Relaxed structures: Fm-3m Al(110) on P2/c YTaO4(001)

8 cells of Al(110) on 3 of YTaO4(001), with [1-10] along [010]; the film is strained by −3.4% and −3.7% in the plane and +4.0% along its normal. The learned potential PET-MAD placed the film on the substrate, for up to three pairs of terminations. DFT then relaxed up to 6 Å on each side of the interface, with the rest of the substrate held and the rest of the film rigid, and the same atoms of each slab alone.

The interface (Al72O84Ta21Y21), relaxed in r2SCAN+rVV10:
198
Lattice="0 5.4317 0 -15.3247 0 0 0 0 44.8" pbc="T T F"
O -15.123 2.719 6.71
O -10.015 2.719 6.71
O -4.907 2.719 6.71
O -12.018 0.319 6.88
O -6.91 0.319 6.88
O -1.802 0.319 6.88
Ta -10.916 1.507 7.757
Ta -5.808 1.507 7.757
Ta -0.699 1.507 7.757
Y -13.495 4.14 7.799
Y -8.387 4.14 7.799
Y -3.278 4.14 7.799
O -14.704 0.375 8.508
O -9.596 0.375 8.508
O -4.487 0.375 8.508
O -12.231 2.471 8.849
O -7.123 2.471 8.849
O -2.015 2.471 8.849
O -14.879 2.992 9.319
O -9.77 2.992 9.319
O -4.662 2.992 9.319
O -12.284 5.033 9.574
O -7.175 5.033 9.574
O -2.067 5.033 9.574
Y -13.68 1.291 10.4
Y -8.571 1.291 10.4
Y -3.463 1.291 10.4
Ta -11.111 3.819 10.411
Ta -6.002 3.819 10.411
Ta -0.894 3.819 10.411
O -15.076 5.043 11.217
O -9.968 5.043 11.217
O -4.86 5.043 11.217
O -12.457 3.033 11.625
O -7.348 3.033 11.625
O -2.24 3.033 11.625
O -15.19 2.419 11.836
O -10.082 2.419 11.836
O -4.973 2.419 11.836
O -12.599 0.444 12.252
O -7.491 0.444 12.252
O -2.383 0.444 12.252
Ta -11.417 1.658 13.045
Ta -6.309 1.658 13.045
Ta -1.201 1.658 13.045
Y -13.971 4.16 13.045
Y -8.863 4.16 13.045
Y -3.755 4.16 13.045
O -10.236 0.444 13.837
O -5.127 0.444 13.837
O -0.019 0.444 13.837
O -12.748 2.378 14.32
O -7.64 2.378 14.32
O -2.532 2.378 14.32
O -10.387 3.053 14.399
O -5.279 3.053 14.399
O -0.17 3.053 14.399
O -12.9 4.988 14.881
O -7.791 4.988 14.881
O -2.683 4.988 14.881
Y -14.272 1.271 15.674
Y -9.164 1.271 15.674
Y -4.056 1.271 15.674
Ta -11.718 3.774 15.674
Ta -6.61 3.774 15.674
Ta -1.502 3.774 15.674
O -10.536 4.988 16.467
O -5.428 4.988 16.467
O -0.32 4.988 16.467
O -13.049 3.053 16.949
O -7.941 3.053 16.949
O -2.833 3.053 16.949
O -10.687 2.378 17.028
O -5.579 2.378 17.028
O -0.471 2.378 17.028
O -13.2 0.444 17.51
O -8.092 0.444 17.51
O -2.984 0.444 17.51
Ta -12.019 1.658 18.303
Ta -6.91 1.658 18.303
Ta -1.802 1.658 18.303
Y -14.573 4.16 18.303
Y -9.465 4.16 18.303
Y -4.356 4.16 18.303
O -10.837 0.444 19.096
O -5.729 0.444 19.096
O -0.621 0.444 19.096
O -3.144 2.4 19.519
O -13.361 2.395 19.551
O -8.245 2.374 19.572
O -5.901 3.109 19.634
O -10.984 3.018 19.696
O -0.769 3.051 19.711
O -3.28 4.98 20.122
O -13.497 5.004 20.155
O -8.421 4.987 20.188
Y -4.593 1.255 20.853
Ta -7.25 3.743 20.933
Ta -12.343 3.766 20.944
Ta -2.107 3.774 20.946
Y -14.838 1.291 20.985
Y -9.813 1.266 20.988
O -11.105 4.947 21.704
O -1.057 5.105 21.771
O -6.291 5.122 21.942
O -3.463 2.928 22.048
O -6.031 2.366 22.13
O -13.657 3.015 22.148
O -8.484 2.923 22.166
O -11.287 2.38 22.432
O -1.04 2.462 22.398
O -3.752 0.31 22.804
O -13.849 0.43 22.86
O -8.826 0.464 22.992
Ta -7.139 1.219 23.281
Ta -2.364 1.424 23.433
Y -10.06 4.07 23.507
Y -4.934 3.931 23.64
Y -15.124 4.251 23.576
Ta -12.621 1.666 23.727
O -11.555 0.131 24.296
O -1.297 0.313 24.366
O -6.371 0.031 24.539
O -6.808 2.666 24.51
O -3.217 2.627 24.636
O -14.076 2.608 24.658
Al -11.304 0.039 26.111
Al -11.216 2.719 26.11
Al -7.023 2.691 26.329
Al -6.917 5.399 26.336
Al -14.499 2.642 26.433
Al -3.246 2.654 26.488
Al -14.595 5.373 26.648
Al -3.285 5.359 26.644
Al -9.123 1.329 27.328
Al -9.125 4.083 27.28
Al -5.222 1.325 27.929
Al -1.276 1.315 27.874
Al -5.231 4 27.91
Al -1.283 3.984 27.851
Al -12.711 1.333 28.013
Al -12.694 4.033 27.99
Al -10.671 2.686 29.248
Al -7.306 2.671 29.211
Al -7.282 5.385 29.233
Al -10.689 5.398 29.269
Al -14.701 2.665 29.399
Al -3.254 2.658 29.387
Al -14.7 5.373 29.412
Al -3.255 5.37 29.394
Al -12.741 1.296 30.805
Al -5.228 1.294 30.76
Al -1.314 1.291 30.803
Al -12.741 4.024 30.789
Al -5.233 4.022 30.752
Al -1.319 4.025 30.803
Al -8.964 1.304 30.879
Al -8.968 4.03 30.881
Al -14.722 2.658 32.315
Al -10.89 2.658 32.315
Al -7.059 2.658 32.315
Al -3.228 2.658 32.315
Al -14.722 5.374 32.315
Al -10.89 5.374 32.315
Al -7.059 5.374 32.315
Al -3.228 5.374 32.315
Al -12.807 1.297 33.789
Al -8.976 1.297 33.789
Al -5.145 1.297 33.789
Al -1.314 1.297 33.789
Al -12.807 4.013 33.789
Al -8.976 4.013 33.789
Al -5.145 4.013 33.789
Al -1.314 4.013 33.789
Al -14.72 2.65 35.235
Al -10.889 2.65 35.235
Al -7.058 2.65 35.235
Al -3.226 2.65 35.235
Al -14.72 5.366 35.235
Al -10.889 5.366 35.235
Al -7.058 5.366 35.235
Al -3.226 5.366 35.235
Al -12.804 1.288 36.723
Al -8.972 1.288 36.723
Al -5.141 1.288 36.723
Al -1.31 1.288 36.723
Al -12.804 4.004 36.723
Al -8.972 4.004 36.723
Al -5.141 4.004 36.723
Al -1.31 4.004 36.723
Al -14.719 2.643 38.147
Al -10.887 2.643 38.147
Al -7.056 2.643 38.147
Al -3.225 2.643 38.147
Al -14.719 5.359 38.147
Al -10.887 5.359 38.147
Al -7.056 5.359 38.147
Al -3.225 5.359 38.147

The strained slab of Fm-3m Al(110) alone (Al72), relaxed in r2SCAN+rVV10:
72
Lattice="0 5.4317 0 -15.3247 0 0 0 0 25.6" pbc="T T F"
Al -14.707 2.661 6.988
Al -10.873 2.662 6.986
Al -7.041 2.662 6.987
Al -3.212 2.662 6.988
Al -14.707 5.377 6.987
Al -10.873 5.377 6.986
Al -7.041 5.378 6.986
Al -3.212 5.377 6.989
Al -12.79 1.305 8.397
Al -8.957 1.305 8.397
Al -5.127 1.305 8.4
Al -1.296 1.305 8.401
Al -12.79 4.021 8.397
Al -8.957 4.021 8.397
Al -5.127 4.021 8.4
Al -1.296 4.021 8.401
Al -14.704 2.666 9.866
Al -10.874 2.666 9.865
Al -7.043 2.666 9.866
Al -3.212 2.666 9.868
Al -14.704 5.382 9.866
Al -10.874 5.382 9.865
Al -7.043 5.382 9.866
Al -3.212 5.381 9.867
Al -12.789 1.312 11.3
Al -8.959 1.312 11.3
Al -5.128 1.312 11.301
Al -1.296 1.312 11.301
Al -12.789 4.027 11.3
Al -8.959 4.028 11.3
Al -5.128 4.027 11.301
Al -1.296 4.027 11.301
Al -14.705 2.674 12.799
Al -10.874 2.674 12.799
Al -7.043 2.674 12.799
Al -3.212 2.674 12.799
Al -14.705 5.389 12.799
Al -10.874 5.389 12.799
Al -7.043 5.389 12.799
Al -3.212 5.389 12.799
Al -12.791 1.312 14.274
Al -8.96 1.312 14.274
Al -5.129 1.312 14.274
Al -1.298 1.312 14.274
Al -12.791 4.028 14.274
Al -8.96 4.028 14.274
Al -5.129 4.028 14.274
Al -1.298 4.028 14.274
Al -14.704 2.666 15.719
Al -10.873 2.666 15.719
Al -7.041 2.666 15.719
Al -3.21 2.666 15.719
Al -14.704 5.382 15.719
Al -10.873 5.382 15.719
Al -7.041 5.382 15.719
Al -3.21 5.382 15.719
Al -12.787 1.303 17.207
Al -8.956 1.303 17.207
Al -5.125 1.303 17.207
Al -1.294 1.303 17.207
Al -12.787 4.019 17.207
Al -8.956 4.019 17.207
Al -5.125 4.019 17.207
Al -1.294 4.019 17.207
Al -14.702 2.659 18.632
Al -10.871 2.659 18.632
Al -7.04 2.659 18.632
Al -3.209 2.659 18.632
Al -14.702 5.375 18.632
Al -10.871 5.375 18.632
Al -7.04 5.375 18.632
Al -3.209 5.375 18.632
